Relaxed structures: P63/mmc BN(0001) on P-3m1 CaMg2N2(0001)

13 cells of BN(0001) on 7 of CaMg2N2(0001), with [2-750] along [5-4-10]; the film is strained by +3.3% and +3.3% in the plane and +0.4% along its normal. The learned potential PET-MAD placed the film on the substrate, for up to three pairs of terminations. DFT then relaxed up to 6 Å on each side of the interface, with the rest of the substrate held and the rest of the film rigid, and the same atoms of each slab alone.

The interface (78 B, 21 Ca, 42 Mg and 120 N atoms), relaxed in r2SCAN+rVV10:
261
Lattice="-1.7616 9.1534 0 -7.0463 -6.1023 0 0 0 50.4" pbc="T T F"
Mg -7.046 -2.032 7.24
Mg -3.523 -2.032 7.24
Mg -5.285 1.019 7.24
Mg -1.761 1.019 7.24
Mg -7.046 4.07 7.24
Mg -3.523 4.07 7.24
Mg -1.761 7.121 7.24
N -7.046 -4.067 7.831
N -5.284 -1.016 7.831
N -1.761 -1.016 7.831
N -7.046 2.035 7.831
N -3.522 2.035 7.831
N -5.284 5.086 7.831
N -1.761 5.086 7.831
Ca -5.278 -3.047 9.433
Ca -7.04 0.004 9.433
Ca -3.516 0.004 9.433
Ca -8.801 3.055 9.433
Ca -5.278 3.055 9.433
Ca -1.755 3.055 9.433
Ca -3.516 6.106 9.433
N -7.045 -2.035 11.059
N -3.522 -2.034 11.059
N -5.284 1.017 11.059
N -1.761 1.017 11.059
N -7.045 4.068 11.059
N -3.522 4.068 11.059
N -1.761 7.119 11.059
Mg -7.046 -4.068 11.604
Mg -5.284 -1.017 11.604
Mg -1.761 -1.017 11.604
Mg -7.046 2.034 11.604
Mg -3.522 2.034 11.604
Mg -5.284 5.085 11.604
Mg -1.761 5.085 11.604
Mg -7.046 -2.034 13.293
Mg -3.523 -2.034 13.293
Mg -5.285 1.017 13.293
Mg -1.762 1.017 13.293
Mg -7.046 4.068 13.293
Mg -3.523 4.068 13.293
Mg -1.762 7.119 13.293
N -7.046 -4.068 13.851
N -5.285 -1.017 13.851
N -1.762 -1.017 13.851
N -7.046 2.034 13.851
N -3.523 2.034 13.851
N -5.285 5.085 13.851
N -1.762 5.085 13.851
Ca -5.285 -3.051 15.468
Ca -7.046 0 15.468
Ca -3.523 0 15.468
Ca 0 0 15.468
Ca -5.285 3.051 15.468
Ca -1.762 3.051 15.468
Ca -3.523 6.102 15.468
N -7.046 -2.034 17.084
N -3.523 -2.034 17.084
N -5.285 1.017 17.084
N -1.762 1.017 17.084
N -7.046 4.068 17.084
N -3.523 4.068 17.084
N -1.762 7.119 17.084
Mg -7.046 -4.068 17.643
Mg -5.285 -1.017 17.643
Mg -1.762 -1.017 17.643
Mg -7.046 2.034 17.643
Mg -3.523 2.034 17.643
Mg -5.285 5.085 17.643
Mg -1.762 5.085 17.643
Mg -3.514 -2.029 19.338
Mg -5.273 1.02 19.338
Mg -1.762 1.007 19.338
Mg -7.049 4.056 19.338
Mg -3.532 4.077 19.338
Mg -1.77 7.124 19.338
Mg -7.046 -2.034 19.353
N -7.046 -4.059 19.92
N -5.293 -1.021 19.92
N -1.761 -1.017 19.872
N -7.042 2.021 19.889
N -3.513 2.044 19.889
N -5.298 5.089 19.889
N -1.753 5.08 19.92
Ca -5.193 -3.107 21.493
Ca -3.545 -0.021 21.524
Ca -0.007 0.03 21.525
Ca -7.043 0.108 21.493
Ca -1.856 3 21.493
Ca -5.284 3.051 21.528
Ca -3.493 6.094 21.524
N -3.528 -2.041 23.046
N -5.285 1.009 23.044
N -1.764 1.026 23.047
N -7.052 4.074 23.044
N -3.515 4.072 23.044
N -1.753 7.118 23.046
Mg -1.761 -1.017 23.67
Mg -7.042 2.027 23.706
Mg -3.519 2.041 23.705
Mg -5.292 5.085 23.706
Mg -7.059 -4.163 23.83
Mg -5.194 -0.98 23.83
Mg -1.837 5.145 23.83
N -7.045 -2.033 23.988
B -7.042 -2.031 25.503
N -7.181 -3.587 26.113
N -5.627 -1.369 26.112
N -1.28 4.96 26.112
B -4.465 -2.244 26.349
B -8.152 0.304 26.348
B -5.972 -4.393 26.357
N -4.604 -3.75 26.386
B -5.542 0.079 26.358
N -6.779 0.944 26.382
B -1.473 1.94 26.352
N -2.711 2.811 26.382
B -2.578 4.315 26.358
N -3.108 -1.633 26.525
B -2.974 -0.152 26.54
N -1.622 0.458 26.526
N -4.186 0.716 26.501
B -4.062 2.196 26.517
B -6.636 2.421 26.521
N -5.284 3.055 26.537
N -7.855 3.268 26.502
B -5.155 4.543 26.518
N -3.807 5.17 26.503
B -3.663 6.655 26.534
N -2.313 7.28 26.525
B -2.167 8.757 26.547
N -5.961 -4.375 29.684
B -4.606 -3.751 29.685
B -7.181 -3.515 29.677
N -4.471 -2.266 29.686
N -7.043 -2.031 29.677
B -3.116 -1.639 29.698
B -5.691 -1.405 29.677
N -2.979 -0.152 29.694
N -5.556 0.082 29.684
N -8.128 0.316 29.685
B -1.623 0.473 29.69
B -4.2 0.705 29.689
B -6.774 0.942 29.683
N -1.488 1.959 29.685
N -4.062 2.193 29.692
N -6.639 2.43 29.691
B -2.706 2.821 29.688
B -5.282 3.053 29.695
B -7.859 3.292 29.689
N -2.574 4.307 29.683
N -5.148 4.54 29.691
B -1.216 4.931 29.683
B -3.793 5.168 29.691
N -3.657 6.654 29.694
B -2.301 7.277 29.695
N -2.166 8.764 29.695
B -5.956 -4.375 32.937
N -4.601 -3.749 32.937
N -7.176 -3.514 32.937
B -4.465 -2.263 32.937
B -7.04 -2.028 32.937
N -3.11 -1.637 32.937
N -5.685 -1.402 32.937
B -2.975 -0.15 32.937
B -5.549 0.085 32.937
B -8.124 0.319 32.937
N -1.62 0.476 32.937
N -4.194 0.71 32.937
N -6.769 0.945 32.937
B -1.484 1.962 32.937
B -4.059 2.197 32.937
B -6.633 2.431 32.937
N -2.704 2.823 32.937
N -5.278 3.057 32.937
N -7.853 3.292 32.937
B -2.568 4.309 32.937
B -5.143 4.544 32.937
N -1.213 4.935 32.937
N -3.788 5.17 32.937
B -3.652 6.656 32.937
N -2.297 7.282 32.937
B -2.162 8.768 32.937
N -5.956 -4.375 36.186
B -4.601 -3.749 36.186
B -7.176 -3.514 36.186
N -4.465 -2.263 36.186
N -7.04 -2.028 36.186
B -3.11 -1.637 36.186
B -5.685 -1.402 36.186
N -2.975 -0.15 36.186
N -5.549 0.085 36.186
N -8.124 0.319 36.186
B -1.62 0.476 36.186
B -4.194 0.71 36.186
B -6.769 0.945 36.186
N -1.484 1.962 36.186
N -4.059 2.197 36.186
N -6.633 2.431 36.186
B -2.704 2.823 36.186
B -5.278 3.057 36.186
B -7.853 3.292 36.186
N -2.568 4.309 36.186
N -5.143 4.544 36.186
B -1.213 4.935 36.186
B -3.788 5.17 36.186
N -3.652 6.656 36.186
B -2.297 7.282 36.186
N -2.162 8.768 36.186
B -5.958 -4.375 39.594
N -4.604 -3.749 39.594
N -7.178 -3.514 39.594
B -4.468 -2.263 39.594
B -7.042 -2.028 39.594
N -3.113 -1.636 39.594
N -5.688 -1.402 39.594
B -2.977 -0.151 39.594
B -5.552 0.084 39.594
B -8.126 0.319 39.594
N -1.623 0.476 39.594
N -4.197 0.711 39.594
N -6.772 0.945 39.594
B -1.486 1.962 39.594
B -4.061 2.196 39.594
B -6.636 2.431 39.594
N -2.707 2.823 39.594
N -5.281 3.058 39.594
N -7.856 3.293 39.594
B -2.571 4.309 39.594
B -5.145 4.543 39.594
N -1.216 4.935 39.594
N -3.791 5.17 39.594
B -3.655 6.656 39.594
N -2.3 7.282 39.594
B -2.164 8.768 39.594
N -5.942 -4.377 42.99
B -4.586 -3.751 42.988
B -7.161 -3.516 42.988
N -4.451 -2.265 42.99
N -7.026 -2.03 42.99
B -3.096 -1.639 42.988
B -5.67 -1.404 42.988
N -2.961 -0.152 42.99
N -5.535 0.083 42.99
N -8.11 0.317 42.99
B -1.605 0.474 42.988
B -4.18 0.708 42.988
B -6.755 0.943 42.988
N -1.47 1.96 42.99
N -4.045 2.195 42.99
N -6.619 2.43 42.99
B -2.689 2.821 42.988
B -5.264 3.055 42.988
B -7.839 3.29 42.988
N -2.554 4.307 42.99
N -5.129 4.542 42.99
B -1.199 4.933 42.988
B -3.773 5.168 42.988
N -3.638 6.654 42.99
B -2.283 7.28 42.988
N -2.148 8.767 42.99

The strained slab of P63/mmc BN(0001) alone (78 B and 78 N atoms), relaxed in r2SCAN+rVV10:
156
Lattice="-1.7616 9.1534 0 -7.0463 -6.1023 0 0 0 30.24" pbc="T T F"
B -5.946 -4.367 6.696
N -4.592 -3.741 6.694
N -7.167 -3.506 6.694
B -4.456 -2.255 6.696
B -7.031 -2.02 6.696
N -3.101 -1.629 6.694
N -5.676 -1.394 6.694
B -2.965 -0.143 6.696
B -5.54 0.092 6.696
B -8.115 0.327 6.696
N -1.611 0.484 6.694
N -4.186 0.718 6.694
N -6.76 0.954 6.694
B -1.475 1.97 6.696
B -4.049 2.204 6.696
B -6.624 2.439 6.696
N -2.695 2.831 6.694
N -5.269 3.065 6.694
N -7.844 3.3 6.694
B -2.559 4.317 6.696
B -5.133 4.551 6.696
N -1.204 4.944 6.694
N -3.779 5.178 6.694
B -3.643 6.664 6.696
N -2.288 7.291 6.694
B -2.152 8.777 6.696
N -5.949 -4.37 10.084
B -4.593 -3.744 10.084
B -7.168 -3.509 10.084
N -4.458 -2.258 10.084
N -7.033 -2.023 10.084
B -3.103 -1.632 10.084
B -5.677 -1.397 10.084
N -2.967 -0.145 10.084
N -5.542 0.089 10.084
N -8.117 0.325 10.084
B -1.612 0.481 10.084
B -4.187 0.715 10.084
B -6.761 0.95 10.084
N -1.477 1.967 10.084
N -4.051 2.201 10.084
N -6.626 2.437 10.084
B -2.696 2.828 10.084
B -5.27 3.062 10.084
B -7.845 3.297 10.084
N -2.561 4.314 10.084
N -5.135 4.548 10.084
B -1.206 4.941 10.084
B -3.78 5.175 10.084
N -3.645 6.661 10.084
B -2.29 7.287 10.084
N -2.154 8.774 10.084
B -5.959 -4.365 13.493
N -4.604 -3.739 13.493
N -7.179 -3.504 13.493
B -4.469 -2.252 13.493
B -7.043 -2.018 13.493
N -3.114 -1.626 13.493
N -5.688 -1.392 13.493
B -2.978 -0.14 13.493
B -5.553 0.095 13.493
B -8.127 0.329 13.493
N -1.623 0.486 13.493
N -4.198 0.721 13.493
N -6.772 0.955 13.493
B -1.488 1.972 13.493
B -4.062 2.207 13.493
B -6.637 2.442 13.493
N -2.707 2.833 13.493
N -5.282 3.068 13.493
N -7.856 3.302 13.493
B -2.572 4.319 13.493
B -5.146 4.554 13.493
N -1.217 4.945 13.493
N -3.791 5.18 13.493
B -3.656 6.666 13.493
N -2.301 7.292 13.493
B -2.165 8.779 13.493
N -5.959 -4.365 16.742
B -4.604 -3.739 16.742
B -7.179 -3.504 16.742
N -4.469 -2.252 16.742
N -7.043 -2.018 16.742
B -3.114 -1.626 16.742
B -5.688 -1.392 16.742
N -2.978 -0.14 16.742
N -5.553 0.095 16.742
N -8.127 0.329 16.742
B -1.623 0.486 16.742
B -4.198 0.721 16.742
B -6.772 0.955 16.742
N -1.488 1.972 16.742
N -4.062 2.207 16.742
N -6.637 2.442 16.742
B -2.707 2.833 16.742
B -5.282 3.068 16.742
B -7.856 3.302 16.742
N -2.572 4.319 16.742
N -5.146 4.554 16.742
B -1.217 4.945 16.742
B -3.791 5.18 16.742
N -3.656 6.666 16.742
B -2.301 7.292 16.742
N -2.165 8.779 16.742
B -5.962 -4.365 20.15
N -4.607 -3.738 20.15
N -7.182 -3.504 20.15
B -4.471 -2.253 20.15
B -7.046 -2.018 20.15
N -3.116 -1.626 20.15
N -5.691 -1.391 20.15
B -2.98 -0.141 20.15
B -5.555 0.094 20.15
B -8.13 0.329 20.15
N -1.626 0.486 20.15
N -4.201 0.721 20.15
N -6.775 0.956 20.15
B -1.49 1.972 20.15
B -4.064 2.207 20.15
B -6.639 2.441 20.15
N -2.71 2.833 20.15
N -5.285 3.068 20.15
N -7.859 3.303 20.15
B -2.574 4.319 20.15
B -5.149 4.554 20.15
N -1.219 4.946 20.15
N -3.794 5.18 20.15
B -3.658 6.666 20.15
N -2.303 7.293 20.15
B -2.167 8.778 20.15
N -5.945 -4.367 23.546
B -4.59 -3.741 23.545
B -7.164 -3.506 23.545
N -4.455 -2.254 23.546
N -7.029 -2.02 23.546
B -3.099 -1.629 23.545
B -5.674 -1.394 23.545
N -2.964 -0.142 23.546
N -5.539 0.093 23.546
N -8.113 0.327 23.546
B -1.609 0.484 23.545
B -4.183 0.719 23.545
B -6.758 0.953 23.545
N -1.474 1.97 23.546
N -4.048 2.205 23.546
N -6.623 2.44 23.546
B -2.693 2.831 23.545
B -5.267 3.066 23.545
B -7.842 3.3 23.545
N -2.558 4.317 23.546
N -5.132 4.552 23.546
B -1.202 4.943 23.545
B -3.777 5.178 23.545
N -3.642 6.664 23.546
B -2.286 7.29 23.545
N -2.151 8.777 23.546
